Relaxed structures: I4/mmm Ca4Bi2O(001) on I-42d SiO2(001)

1 cell of Ca4Bi2O(001) on 1 of SiO2(001), with [100] along [100]; the film is strained by +3.5% and +3.5% in the plane and −1.6% along its normal. The learned potential PET-MAD placed the film on the substrate, for up to three pairs of terminations. DFT then relaxed up to 6 Å on each side of the interface, with the rest of the substrate held and the rest of the film rigid, and the same atoms of each slab alone.

The interface (6 Bi, 12 Ca, 23 O and 10 Si atoms), relaxed in r2SCAN+rVV10:
51
Lattice="4.8856 0 0 0 4.8856 0 0 0 53.76" pbc="T T F"
O 2.179 3.161 6.865
Si 2.685 4.274 7.752
O 4.204 4.529 8.167
O 1.787 0.417 8.611
Si 0.332 0.199 9.29
O 4.628 1.563 9.906
O 0.553 3.999 10.466
Si 0.057 2.606 11.099
O 1.199 1.95 12.03
O 3.629 2.931 11.966
Si 2.443 2.443 12.932
O 2.97 1.221 13.845
O 1.916 3.664 13.845
Si 2.443 0 14.757
O 1.221 0.527 15.669
O 3.664 4.359 15.669
Si 0 0 16.581
O 4.359 1.221 17.494
O 0.527 3.664 17.494
Si 0 2.443 18.406
O 3.659 2.953 19.308
O 1.213 1.967 19.353
Si 2.394 2.613 20.243
O 1.939 4.01 20.916
O 2.783 1.579 21.412
Si 2.616 0.101 22.01
O 4.08 4.489 22.441
O 1.657 0.103 23.34
O 0.65 2.556 23.585
Si 0.264 4.077 23.591
Ca 1.891 1.746 25.111
Bi 4.328 4.497 26.058
Ca 4.373 2.016 28.267
Ca 1.916 4.438 28.27
O 1.934 2.003 28.452
Bi 4.371 4.449 30.47
Ca 1.927 2.005 30.809
Ca 4.37 4.448 33.697
Bi 1.928 2.005 34.034
Ca 4.372 2.005 36.303
Ca 1.927 4.447 36.306
O 4.371 4.448 36.304
Bi 1.928 2.006 38.574
Ca 4.37 4.448 38.913
Ca 1.928 2.005 41.8
Bi 4.371 4.448 42.137
O 1.927 2.002 44.447
Ca 4.368 2.005 44.401
Ca 1.926 4.449 44.4
Bi 4.363 4.448 46.731
Ca 1.925 2.006 46.848

The strained slab of I4/mmm Ca4Bi2O(001) alone (6 Bi, 12 Ca and 3 O atoms), relaxed in r2SCAN+rVV10:
21
Lattice="4.8856 0 0 0 4.8856 0 0 0 34.56" pbc="T T F"
Ca 1.966 2.072 6.728
Bi 4.404 4.515 6.856
O 1.967 2.066 9.131
Ca 4.407 2.071 9.183
Ca 1.966 4.514 9.184
Bi 4.411 4.513 11.453
Ca 1.968 2.07 11.792
Ca 4.411 4.513 14.68
Bi 1.969 2.07 15.016
Ca 4.413 2.07 17.286
Ca 1.967 4.512 17.289
O 4.411 4.513 17.287
Bi 1.969 2.07 19.557
Ca 4.411 4.512 19.895
Ca 1.968 2.07 22.783
Bi 4.412 4.513 23.12
O 1.968 2.067 25.43
Ca 4.409 2.07 25.384
Ca 1.966 4.514 25.382
Bi 4.404 4.513 27.714
Ca 1.966 2.071 27.831
